Relaxed structures from a DFT study of the etch step *InCl2 + Cl2(g) → *InCl2-Cl + Cl (on 1 As and 1 In) (Cl2 splitting its Cl-Cl bond; once the site has reacted with 2 Cl2) on bare In0.5Ga0.5As(110)

They can include metastable forms and reference structures, such as a clean host or a free molecule. Learned potentials proposed many of the starting structures, and made any amorphous part.

A slab (As30Cl4Ga15In15), relaxed in r2SCAN+rVV10 with the first 24 atoms held:
64
Lattice="10.1604 0 0 -0.0606 14.3474 0 0 0 27.5" pbc="T T F"
As 9.29 2.441 6
As 2.495 7.223 6.001
As 5.863 12.005 6.002
As 2.868 0.101 6.187
As 6.235 4.884 6.186
As 9.6 9.665 6.185
In 0.324 0.246 6.726
In 3.692 5.027 6.726
In 7.057 9.808 6.729
Ga 7.025 2.679 6.833
Ga 0.23 7.46 6.834
Ga 3.598 12.243 6.835
As 5.894 1.146 8.337
In 0.028 3.471 8.277
As 9.26 5.927 8.338
In 3.393 8.253 8.278
As 2.467 10.711 8.339
In 6.761 13.036 8.279
Ga 3.418 1.101 8.382
Ga 6.785 5.884 8.382
Ga -0.008 10.668 8.379
As 2.648 3.445 8.492
As 6.013 8.226 8.495
As 9.381 13.01 8.493
As 5.926 4.779 10.448
As 2.475 14.266 10.36
As 9.444 2.232 10.488
In 6.819 2.316 10.49
Ga 3.442 4.718 10.472
In 0.05 7.108 10.486
As 2.676 7.069 10.544
Ga 6.814 9.461 10.509
As 9.3 9.568 10.453
In 3.444 11.822 10.507
As 6.063 11.836 10.541
Ga 0.005 14.219 10.515
Ga 0.111 3.53 12.394
In 3.426 1.081 12.502
As 2.551 3.532 12.462
As 5.9 8.334 12.528
As 9.292 13.103 12.537
As 6.043 0.973 12.613
As 9.423 5.816 12.635
Ga 3.419 8.253 12.618
Ga 6.816 12.939 12.647
In 6.79 5.872 12.71
In 0.04 10.611 12.737
As 2.669 10.604 12.655
Ga 6.841 2.647 14.14
Ga 0.346 7.37 14.169
In 3.605 5.04 14.285
In 7.083 9.82 14.329
As 9.303 2.362 14.357
Ga 3.764 11.701 14.587
As 2.609 13.973 14.552
As 2.679 7.384 14.819
In -0.014 14.201 14.771
As 6.132 12.171 14.858
As 6.086 4.714 15.024
As 9.549 9.418 15.019
Cl 9.939 3.735 15.96
Cl 3.592 0.834 16.149
Cl 2.988 10.756 16.394
Cl 9.214 13.384 16.76
